Relaxed structures from a DFT study of these cases:
- a regular Si-Si bond with added Cl near the interface of SiO2 on Si(001) (model 2)
- a regular Si-Si bond near the interface of SiO2 on Si(001) (model 2)

They can include metastable forms and reference structures, such as a clean host or a free molecule. Learned potentials proposed many of the starting structures, and made any amorphous part.

A periodic cell (ClH6O84Si167, charge -1), relaxed in r2SCAN:
258
Lattice="12.1738 0 0 0 12.1738 0 0.0833 -0.0539 29.9199" pbc="T T T"
H 12.116 8.195 0.055
Si 9.064 6.956 0.192
Si 7.025 10.755 0.541
O 7.847 7.941 0.646
Si 4.106 5.248 0.668
Si 0.93 0.418 0.817
O 8.599 5.581 0.91
H 3.518 1.237 1.104
Si 10.053 3.015 1.075
O 3.85 6.8 1.051
Si 11.156 7.762 1.086
O 2.036 11.426 1.135
Si 4.903 1.764 1.215
Si 0.018 4.101 1.218
Si 10.903 11.651 1.252
Si 7.311 8.844 1.931
O 2.976 9.104 1.875
Si 6.136 0.058 2.211
Si 8.726 4.598 2.217
Si 1.125 2.34 2.3
Si 4.728 3.759 2.37
Si 3.53 7.654 2.409
Si 2.503 10.567 2.449
Si 9.909 1.158 2.47
Si 12.045 6.074 2.458
Si 10.982 9.662 2.459
Si 6.732 4.279 3.527
Si 5.579 8.005 3.498
Si 7.918 0.67 3.63
Si 9.021 9.193 3.614
Si 4.341 11.5 3.612
Si 2.947 3.009 3.681
Si 1.786 6.681 3.7
Si 10.261 5.463 3.812
Si 0.626 10.227 3.822
Si 11.632 1.817 3.87
Si 6.12 6.131 4.891
Si 3.666 1.167 4.976
Si 7.298 2.485 4.987
Si 2.38 4.844 5.049
Si 9.627 7.353 5.038
Si 4.928 9.717 5.012
Si 8.477 11 5.01
Si 0.035 12.11 5.124
Si 10.957 3.661 5.153
Si 1.21 8.434 5.165
Si 5.476 1.836 6.348
Si 4.281 5.485 6.305
Si 1.88 0.567 6.416
Si 9.099 3.041 6.425
Si 7.846 6.709 6.401
Si 11.488 7.891 6.428
Si 3.091 9.097 6.4
Si 6.693 10.365 6.402
Si 10.319 11.546 6.396
Si 0.603 4.274 6.482
Si 6.086 0.018 7.737
Si 4.869 3.666 7.716
Si 3.668 7.275 7.744
Si 9.727 1.199 7.759
Si 1.234 2.403 7.769
Si 8.487 4.88 7.765
Si 12.127 6.092 7.815
Si 7.269 8.536 7.766
Si 10.916 9.734 7.772
Si 2.469 10.923 7.773
Si 7.913 0.587 9.111
Si 11.569 1.786 9.122
Si 3.051 3.046 9.113
Si 6.675 4.255 9.127
Si 1.818 6.72 9.117
Si 5.455 7.919 9.129
Si 9.096 9.123 9.128
Si 0.596 10.34 9.102
Si 4.281 11.577 9.117
Si 10.305 5.468 9.158
Si 3.659 1.213 10.487
Si 7.289 2.396 10.464
Si 10.931 3.609 10.473
Si 2.42 4.879 10.459
Si 6.087 6.103 10.481
Si 9.709 7.32 10.498
Si 1.187 8.541 10.489
Si 4.864 9.76 10.485
Si 8.517 10.951 10.495
Si 12.177 12.137 10.508
Si 9.108 2.971 11.829
Si 0.58 4.274 11.806
Si 4.252 5.49 11.813
Si 3.006 9.207 11.823
Si 6.693 10.353 11.847
Si 1.844 0.582 11.863
Si 5.484 1.794 11.857
Si 7.895 6.729 11.864
Si 11.523 7.941 11.866
Si 10.354 11.502 11.882
Si 1.237 2.455 13.136
Si 8.5 4.833 13.119
Si 3.603 7.356 13.096
Si 9.716 1.143 13.218
Si 4.915 3.663 13.163
Si 12.07 6.076 13.17
Si 7.348 8.593 13.239
Si 10.947 9.713 13.339
Si 2.422 10.956 13.322
Si 6.037 12.126 13.253
Si 1.757 6.76 14.397
Si 5.423 7.987 14.424
Si 11.6 1.818 14.469
Si 3.094 3.038 14.47
Si 6.732 4.28 14.543
Si 10.241 5.417 14.543
Si 7.873 0.506 14.595
Si 0.604 10.346 14.734
Si 4.26 11.508 14.729
Si 9.151 9.054 14.751
Si 2.539 4.972 15.648
Si 6.232 6.26 15.741
Si 7.406 2.437 15.848
Si 10.934 3.578 15.85
Si 3.67 1.288 15.944
Si 12.175 0.132 15.978
Si 1.158 8.397 16
Si 9.359 6.982 16.077
Si 4.851 9.575 16.086
Si 8.511 10.936 16.11
O 7.643 6.991 16.223
Si 0.631 4.482 16.922
Si 4.167 6.051 17.013
Si 11.51 7.294 17.146
Si 10.125 0.222 17.18
Si 5.566 2.003 17.182
Si 9.326 2.492 17.233
Si 1.801 0.909 17.326
Si 3.205 8.257 17.272
O 0.147 5.92 17.545
Si 6.747 9.975 17.493
Cl 9.225 5.504 17.858
O 5.288 3.365 18.027
H 2.198 11.958 18.214
O 6.03 0.914 18.292
Si 1.457 3.001 18.491
O 11.293 7.923 18.633
Si 4.245 4.417 18.678
O 9.009 2.833 18.824
O 3.017 8.577 18.885
O 2.882 3.601 19.046
Si 6.067 11.631 18.976
O 10.087 10.165 19.072
Si 10.597 11.67 19.336
O 6.254 7.119 19.436
Si 7.2 8.46 19.361
O 8.764 8.043 19.62
Si 10.257 8.662 19.594
O 4.601 11.387 19.642
O 0.449 2.914 19.766
O 12.161 11.749 19.826
O 4.875 4.939 20.078
O 7.182 11.666 20.158
Si 8.881 3.025 20.419
Si 2.965 8.358 20.488
H 6.772 9.243 20.546
O 9.748 0.041 20.613
Si 5.392 6.374 20.605
O 2.402 0.055 20.839
O 1.468 7.951 20.946
O 7.95 1.85 21.031
O 8.19 4.392 20.97
O 4.087 7.278 20.967
O 10.998 8.735 21.026
Si 3.721 11.284 20.983
Si 8.221 0.262 21.113
O 10.35 2.917 21.079
Si 0.816 -0.038 21.174
Si 11.941 2.769 21.214
O 3.288 9.755 21.223
Si 12.224 7.947 21.727
O 0.243 1.337 21.797
O 11.739 6.41 21.802
O 6.341 6.036 21.887
O 4.626 11.719 22.247
O 0.228 3.893 22.268
Si 7.313 4.791 22.282
O 0.672 10.992 22.286
H 8.069 11.958 22.488
O 6.462 3.499 22.779
Si 12.041 5.31 22.929
O 0.16 8.646 23.201
O 8.251 5.206 23.551
Si 0.065 10.226 23.552
O 1.157 5.827 23.737
Si 4.619 0.016 23.784
O 4.943 1.59 23.788
O 10.72 10.755 23.779
O 10.825 5.285 23.98
Si 6.086 2.668 24.108
O 3.157 11.905 24.417
Si 9.432 4.788 24.581
O 9.569 3.177 24.729
O 5.731 11.425 24.662
O 7.34 1.873 24.779
O 8.22 10.615 24.79
O 0.959 10.528 24.879
O 3.239 5.211 25.03
O 5.609 6.348 24.968
O 6.306 8.888 24.952
Si 9.737 11.096 25.016
O 9.656 0.538 25.218
O 5.488 3.728 25.166
Si 1.655 5.412 25.197
Si 8.831 1.921 25.419
Si 6.736 10.391 25.361
Si 4.742 5.098 25.527
Si 2.389 10.987 25.493
O 0.972 3.984 25.604
Si 6.044 7.607 25.882
O 3.301 9.708 25.888
O 9.198 5.468 26.042
O 1.294 6.62 26.22
O 10.333 10.192 26.217
O 2.908 2.46 26.571
O 7.383 7.26 26.718
O 0.45 1.562 26.817
Si 1.372 2.92 26.767
O 4.856 7.917 26.936
O 2.161 11.77 26.888
O 8.743 2.226 27.005
O 6.685 10.528 26.994
O 4.722 5.186 27.145
H 3.623 2.676 27.18
Si 8.284 6.031 27.254
Si 3.73 9.006 27.291
O 12.026 8.509 27.502
Si 1.1 7.438 27.605
Si 11.138 9.883 27.57
Si 0.91 0.241 27.673
O 7.306 4.826 27.752
O 2.431 8.306 27.949
O 12.018 11.215 27.861
O 5.434 2.93 28.084
O 1.127 3.709 28.14
Si 5.775 4.522 28.161
O 5.513 0.302 28.256
O 4.418 10.068 28.318
Si 5.838 10.874 28.361
O 9.278 0.157 28.484
Si 8.868 1.726 28.521
O 9.16 6.594 28.503
O 0.924 6.29 28.753
O 10.003 9.794 28.75
Si 5.862 1.682 29.04
O 1.275 0.759 29.168
O 7.456 1.828 29.297
Si 1.312 4.791 29.304
O 9.875 2.655 29.38
O 5.503 5.13 29.626
Si 9.389 11.101 29.576
O 2.888 4.714 29.741

A periodic cell (ClH6O84Si167, charge -1), relaxed in r2SCAN:
258
Lattice="12.1738 0 0 0 12.1738 0 0.0833 -0.0539 29.9199" pbc="T T T"
H 12.119 8.193 0.051
Si 9.065 6.955 0.191
Si 7.026 10.756 0.539
O 7.849 7.941 0.645
Si 4.107 5.25 0.67
Si 0.932 0.419 0.82
O 8.6 5.582 0.914
O 3.861 6.803 1.05
H 3.522 1.236 1.112
Si 10.056 3.015 1.076
Si 11.159 7.761 1.081
O 2.041 11.428 1.134
Si 4.908 1.764 1.216
Si 0.021 4.099 1.213
Si 10.906 11.651 1.252
Si 7.315 8.845 1.93
O 2.984 9.105 1.872
Si 6.142 0.058 2.21
Si 8.73 4.597 2.22
Si 1.13 2.341 2.299
Si 4.733 3.76 2.37
Si 3.537 7.655 2.407
Si 2.51 10.568 2.446
Si 9.915 1.158 2.471
Si 12.051 6.073 2.453
Si 10.988 9.66 2.456
Si 6.738 4.278 3.528
Si 5.586 8.004 3.497
Si 7.926 0.667 3.63
Si 9.027 9.191 3.612
Si 4.348 11.499 3.61
Si 2.953 3.008 3.68
Si 1.793 6.68 3.695
Si 10.269 5.463 3.81
Si 0.633 10.225 3.818
Si 11.639 1.817 3.87
Si 6.128 6.131 4.89
Si 3.674 1.165 4.974
Si 7.306 2.483 4.985
Si 2.388 4.844 5.046
Si 9.636 7.353 5.036
Si 4.937 9.717 5.01
Si 8.487 10.997 5.01
Si 0.045 12.109 5.12
Si 10.966 3.661 5.151
Si 1.219 8.433 5.161
Si 5.485 1.833 6.346
Si 4.289 5.483 6.302
Si 1.889 0.564 6.414
Si 9.108 3.039 6.422
Si 7.855 6.708 6.399
Si 11.498 7.889 6.426
Si 3.101 9.094 6.397
Si 6.702 10.363 6.401
Si 10.333 11.541 6.395
Si 0.613 4.274 6.479
Si 6.093 0.015 7.736
Si 4.881 3.663 7.711
Si 3.678 7.273 7.741
Si 9.74 1.196 7.753
Si 1.247 2.403 7.764
Si 8.498 4.878 7.762
Si 12.139 6.091 7.812
Si 7.28 8.535 7.765
Si 10.934 9.73 7.774
Si 2.478 10.919 7.769
Si 7.925 0.585 9.103
Si 11.582 1.784 9.113
Si 3.065 3.042 9.108
Si 6.686 4.253 9.123
Si 1.83 6.717 9.116
Si 5.466 7.915 9.126
Si 9.11 9.123 9.125
Si 0.615 10.331 9.109
Si 4.287 11.573 9.116
Si 10.317 5.464 9.153
Si 3.663 1.208 10.485
Si 7.301 2.391 10.456
Si 10.946 3.603 10.465
Si 2.438 4.876 10.451
Si 6.096 6.1 10.479
Si 9.726 7.318 10.491
Si 1.214 8.533 10.503
Si 4.867 9.753 10.482
Si 8.532 10.953 10.49
Si 12.195 12.138 10.501
Si 5.496 1.784 11.843
Si 9.121 2.966 11.82
Si 0.601 4.261 11.791
Si 4.263 5.489 11.815
Si 6.697 10.358 11.829
Si 1.853 0.573 11.869
Si 7.913 6.726 11.853
Si 11.54 7.93 11.863
Si 3.036 9.188 11.852
Si 10.372 11.512 11.872
Si 1.242 2.45 13.138
Si 4.921 3.649 13.143
Si 8.515 4.83 13.108
Si 3.64 7.336 13.141
Si 9.732 1.148 13.219
Si 12.116 6.063 13.155
Si 7.346 8.595 13.214
Si 6.037 12.118 13.244
Si 10.991 9.729 13.316
Si 2.424 10.946 13.332
Si 1.763 6.774 14.424
Si 11.599 1.844 14.488
Si 3.11 3.02 14.461
Si 6.737 4.271 14.515
Si 10.274 5.421 14.509
Si 5.483 7.965 14.476
Si 7.876 0.504 14.575
Si 9.145 9.156 14.685
Si 4.268 11.495 14.728
Si 0.624 10.307 14.759
Si 2.573 4.96 15.626
Si 7.402 2.431 15.815
Si 6.306 6.215 15.785
Si 3.68 1.275 15.945
Si 10.941 3.614 15.891
Si 9.379 7.125 15.885
Si 12.179 0.125 15.966
Si 0.994 8.313 16.054
Si 4.822 9.559 16.097
Si 8.495 10.961 16.129
O 7.802 6.722 16.361
Si 0.69 4.474 16.929
Si 4.184 6.05 17.008
Si 10.135 0.232 17.183
Si 5.579 2.004 17.174
Si 9.3 2.487 17.223
Si 3.124 8.235 17.244
Si 1.809 0.879 17.323
Si 11.236 7.003 17.399
O 0.333 5.96 17.549
Si 6.725 9.973 17.502
O 5.322 3.368 18.024
H 2.202 11.915 18.195
O 6.064 0.912 18.273
Cl 9.881 5.484 18.403
Si 1.485 2.97 18.484
Si 4.26 4.409 18.669
O 11.294 7.98 18.695
O 8.855 2.843 18.778
O 2.993 8.558 18.866
O 2.914 3.565 19.032
Si 6.067 11.642 18.982
O 10.047 10.195 19.101
O 6.252 7.116 19.444
Si 7.179 8.47 19.382
Si 10.585 11.692 19.35
Si 10.235 8.703 19.649
O 4.592 11.434 19.638
O 8.744 8.077 19.667
O 0.478 2.901 19.758
O 12.148 11.754 19.839
O 4.869 4.941 20.075
O 7.178 11.672 20.167
Si 8.833 3.044 20.382
Si 2.945 8.365 20.469
O 9.738 0.077 20.62
Si 5.373 6.379 20.607
H 6.716 9.254 20.552
O 2.387 0.08 20.842
O 1.449 7.974 20.95
O 7.925 1.868 21.034
O 10.328 2.918 20.973
O 8.156 4.404 20.968
O 4.066 7.285 20.957
Si 3.705 11.304 20.974
Si 8.208 0.284 21.121
O 10.983 8.795 21.077
Si 0.802 -0.016 21.183
Si 11.912 2.781 21.177
O 3.276 9.77 21.185
Si 12.215 7.981 21.745
O 0.206 1.357 21.793
O 11.713 6.45 21.813
O 6.312 6.044 21.898
O 0.163 3.915 22.234
O 4.608 11.716 22.247
Si 7.29 4.801 22.286
O 0.675 11.023 22.307
H 8.06 11.981 22.497
O 6.447 3.508 22.79
Si 12.013 5.328 22.917
O 0.177 8.668 23.221
O 8.237 5.219 23.547
Si 0.065 10.248 23.568
O 1.145 5.813 23.72
Si 4.611 0.016 23.783
O 4.938 1.589 23.783
O 10.715 10.767 23.783
O 10.81 5.303 23.984
Si 6.072 2.671 24.114
O 3.151 11.914 24.424
Si 9.417 4.798 24.577
O 9.553 3.186 24.718
O 5.723 11.421 24.657
O 7.326 1.88 24.791
O 8.214 10.62 24.79
O 6.305 8.885 24.95
O 0.949 10.553 24.901
O 3.225 5.224 25.031
O 5.604 6.343 24.972
Si 9.729 11.106 25.018
O 9.646 0.548 25.215
O 5.465 3.725 25.172
Si 1.638 5.412 25.186
Si 8.822 1.931 25.418
Si 6.729 10.39 25.358
Si 4.727 5.1 25.531
Si 2.387 11 25.504
O 0.96 3.983 25.598
Si 6.038 7.606 25.882
O 3.295 9.716 25.889
O 9.185 5.471 26.041
O 1.269 6.622 26.206
O 10.326 10.205 26.22
O 2.907 2.466 26.545
O 7.374 7.262 26.724
O 0.449 1.563 26.818
Si 1.371 2.92 26.757
O 4.847 7.917 26.93
O 2.169 11.779 26.903
O 8.75 2.237 27.004
O 6.675 10.526 26.992
O 4.709 5.187 27.149
H 3.62 2.661 27.163
Si 8.273 6.031 27.255
Si 3.723 9.007 27.289
O 12.018 8.511 27.497
Si 1.088 7.436 27.594
Si 11.135 9.888 27.569
Si 0.909 0.245 27.678
O 7.296 4.823 27.748
O 2.422 8.302 27.939
O 12.021 11.216 27.864
O 5.424 2.927 28.082
O 1.142 3.707 28.135
Si 5.766 4.519 28.158
O 5.506 0.299 28.257
O 4.412 10.063 28.321
Si 5.831 10.871 28.361
O 9.28 0.162 28.483
Si 8.869 1.73 28.518
O 9.154 6.589 28.503
O 0.918 6.287 28.742
O 10.002 9.798 28.751
Si 5.859 1.68 29.038
O 1.271 0.767 29.172
O 7.453 1.829 29.289
Si 1.313 4.792 29.298
O 9.873 2.658 29.382
O 5.502 5.125 29.625
Si 9.389 11.105 29.575
O 2.885 4.722 29.746

A periodic cell (ClH6O84Si167, net moment 1 μB), relaxed in r2SCAN:
258
Lattice="12.1738 0 0 0 12.1738 0 0.0833 -0.0539 29.9199" pbc="T T T"
H 12.117 8.182 0.057
Si 9.064 6.95 0.192
Si 7.022 10.752 0.531
O 7.844 7.931 0.647
Si 4.102 5.239 0.656
Si 0.925 0.41 0.82
O 8.6 5.571 0.906
O 3.829 6.785 1.047
H 3.521 1.23 1.083
Si 10.062 3.01 1.098
Si 11.154 7.754 1.086
O 2.028 11.416 1.139
Si 4.904 1.761 1.206
Si 0.025 4.099 1.225
Si 10.897 11.646 1.251
Si 7.303 8.836 1.924
O 2.965 9.088 1.879
Si 6.132 0.05 2.205
Si 8.721 4.591 2.217
Si 1.121 2.329 2.304
Si 4.721 3.751 2.365
Si 3.519 7.637 2.406
Si 2.495 10.554 2.449
Si 9.905 1.146 2.48
Si 12.038 6.066 2.465
Si 10.974 9.654 2.456
Si 6.725 4.262 3.525
Si 5.571 7.985 3.492
Si 7.911 0.653 3.632
Si 9.013 9.179 3.611
Si 4.337 11.485 3.607
Si 2.945 2.992 3.68
Si 1.779 6.664 3.703
Si 10.253 5.451 3.815
Si 0.617 10.212 3.821
Si 11.63 1.802 3.875
Si 6.106 6.109 4.888
Si 3.659 1.146 4.974
Si 7.287 2.467 4.988
Si 2.369 4.822 5.049
Si 9.614 7.338 5.038
Si 4.918 9.696 5.005
Si 8.469 10.981 5.011
Si 0.028 12.093 5.125
Si 10.947 3.644 5.155
Si 1.198 8.415 5.161
Si 4.267 5.457 6.306
Si 1.872 0.543 6.415
Si 5.466 1.81 6.351
Si 9.09 3.016 6.426
Si 7.832 6.682 6.396
Si 11.477 7.868 6.425
Si 3.08 9.071 6.393
Si 6.683 10.338 6.397
Si 10.314 11.524 6.397
Si 0.594 4.25 6.484
Si 6.075 -0.014 7.735
Si 4.848 3.634 7.72
Si 3.649 7.247 7.741
Si 9.72 1.174 7.763
Si 1.222 2.374 7.772
Si 8.473 4.853 7.765
Si 12.115 6.068 7.812
Si 7.249 8.503 7.76
Si 10.909 9.708 7.77
Si 2.455 10.892 7.764
Si 7.905 0.552 9.108
Si 11.564 1.753 9.131
Si 3.031 3.009 9.126
Si 6.657 4.225 9.122
Si 1.802 6.69 9.12
Si 5.433 7.889 9.126
Si 9.083 9.083 9.109
Si 0.591 10.304 9.106
Si 4.263 11.538 9.105
Si 10.297 5.432 9.154
Si 3.633 1.154 10.485
Si 7.268 2.362 10.454
Si 10.926 3.578 10.479
Si 2.397 4.85 10.465
Si 6.061 6.072 10.475
Si 9.702 7.287 10.483
Si 1.183 8.509 10.504
Si 4.831 9.727 10.483
Si 8.5 10.897 10.479
Si 12.168 12.093 10.515
Si 5.46 1.744 11.836
Si 9.091 2.931 11.812
Si 0.57 4.236 11.831
Si 4.229 5.457 11.816
Si 7.884 6.699 11.834
Si 6.661 10.332 11.825
Si 1.833 0.514 11.888
Si 11.514 7.895 11.864
Si 2.998 9.162 11.859
Si 10.338 11.429 11.864
Si 1.23 2.397 13.141
Si 4.865 3.6 13.13
Si 8.48 4.809 13.087
Si 3.616 7.315 13.135
Si 9.668 1.065 13.166
Si 12.066 6.056 13.194
Si 7.312 8.56 13.195
Si 6.011 12.091 13.247
Si 10.947 9.652 13.352
Si 2.397 10.888 13.387
Si 11.56 1.683 14.383
Si 1.766 6.715 14.439
Si 3.081 2.982 14.495
Si 6.691 4.22 14.465
Si 10.212 5.396 14.525
Si 5.46 7.926 14.464
Si 7.846 0.477 14.585
Si 9.074 9.127 14.705
Si 0.562 10.265 14.833
Si 4.262 11.475 14.752
Si 10.901 3.465 15.682
Si 2.529 4.923 15.676
Si 6.18 6.119 15.742
Si 7.384 2.426 15.801
Si 9.172 7.06 15.872
Si 12.127 0.094 16.006
Si 3.676 1.247 15.986
Si 1.333 8.337 16.118
Si 4.938 9.561 16.092
Si 8.487 10.962 16.155
O 7.655 6.598 16.391
Si 0.563 4.297 16.801
Si 4.181 5.994 17.039
O 11.818 5.654 17.146
Si 10.087 0.255 17.234
Si 5.602 1.977 17.194
Si 9.319 2.55 17.162
Si 1.783 0.83 17.327
Si 3.384 8.275 17.346
Si 6.773 9.944 17.544
Si 0.172 7.052 17.745
O 5.389 3.317 18.1
O 6.174 0.852 18.213
H 2.148 11.856 18.197
Si 1.458 2.924 18.455
O 9.119 3.313 18.626
O 11.158 7.674 18.605
Si 4.272 4.344 18.675
O 2.934 3.453 18.927
O 3.176 8.697 18.937
O 10.211 10.069 18.941
Si 6.064 11.621 18.994
Cl 1.522 6.178 19.109
Si 10.579 11.597 19.347
Si 7.196 8.403 19.397
O 6.256 7.056 19.466
O 8.77 7.996 19.628
Si 10.268 8.595 19.57
O 4.559 11.533 19.596
O 0.503 2.912 19.764
O 12.13 11.735 19.847
O 4.784 4.924 20.098
Si 8.922 3.142 20.229
O 7.099 11.623 20.246
O 7.973 1.874 20.52
Si 3.06 8.458 20.549
Si 5.361 6.335 20.637
H 6.777 9.187 20.581
O 9.679 12.035 20.628
O 2.369 0.058 20.822
O 10.346 2.848 20.928
Si 8.183 0.353 21.023
O 8.242 4.428 20.952
O 4.101 7.294 21.016
O 11.044 8.745 20.972
Si 3.749 11.387 20.983
O 1.536 8.232 21.06
Si 0.795 -0.037 21.187
Si 11.931 2.768 21.178
O 3.496 9.827 21.274
O 0.216 1.345 21.793
O 11.855 6.476 21.781
Si 0.094 8.036 21.765
O 6.311 5.951 21.9
O 0.141 3.921 22.224
O 4.632 11.922 22.22
Si 7.343 4.749 22.276
O 0.677 11.002 22.307
H 8.012 0.228 22.471
O 6.582 3.387 22.738
Si 12.052 5.348 22.91
O 0.086 8.69 23.254
O 8.249 5.205 23.547
Si 12.224 10.276 23.591
O 1.181 5.798 23.73
Si 4.616 0.085 23.795
O 10.718 10.834 23.787
O 4.942 1.653 23.897
O 10.812 5.356 23.932
Si 6.144 2.683 24.132
O 3.154 11.925 24.402
Si 9.448 4.819 24.574
O 5.726 11.443 24.624
O 9.602 3.209 24.727
O 7.377 1.884 24.831
O 8.222 10.696 24.786
O 5.578 6.426 24.944
O 6.339 8.927 24.945
O 0.959 10.567 24.904
O 3.257 5.18 25.021
Si 9.743 11.143 25.04
O 5.597 3.831 25.114
Si 1.675 5.394 25.197
O 9.701 0.579 25.269
Si 6.739 10.437 25.351
Si 8.876 1.961 25.451
Si 4.769 5.144 25.508
Si 2.402 11.014 25.499
O 0.976 3.974 25.6
Si 6.056 7.652 25.878
O 3.31 9.729 25.879
O 9.216 5.497 26.033
O 1.316 6.61 26.212
O 10.335 10.195 26.209
O 2.913 2.476 26.593
O 7.393 7.272 26.702
O 0.455 1.557 26.816
Si 1.37 2.919 26.773
O 4.883 7.963 26.946
O 2.186 11.79 26.898
O 8.796 2.284 27.03
O 6.674 10.566 26.983
O 4.75 5.215 27.125
H 3.619 2.692 27.212
Si 8.294 6.049 27.247
Si 3.735 9.032 27.289
O 12.031 8.502 27.487
Si 1.111 7.436 27.593
Si 11.146 9.879 27.561
Si 0.918 0.241 27.676
O 7.323 4.843 27.749
O 2.438 8.314 27.932
O 12.035 11.206 27.851
O 5.445 2.95 28.072
O 1.097 3.711 28.14
Si 5.789 4.542 28.15
O 5.517 0.327 28.254
O 4.406 10.102 28.317
Si 5.831 10.898 28.355
O 9.275 0.165 28.479
Si 8.886 1.739 28.533
O 9.166 6.607 28.5
O 0.939 6.293 28.747
O 10.01 9.798 28.741
Si 5.873 1.705 29.034
O 1.269 0.758 29.174
O 7.467 1.85 29.294
Si 1.311 4.792 29.3
O 9.899 2.645 29.406
O 5.503 5.138 29.618
Si 9.389 11.102 29.565
O 2.891 4.696 29.722
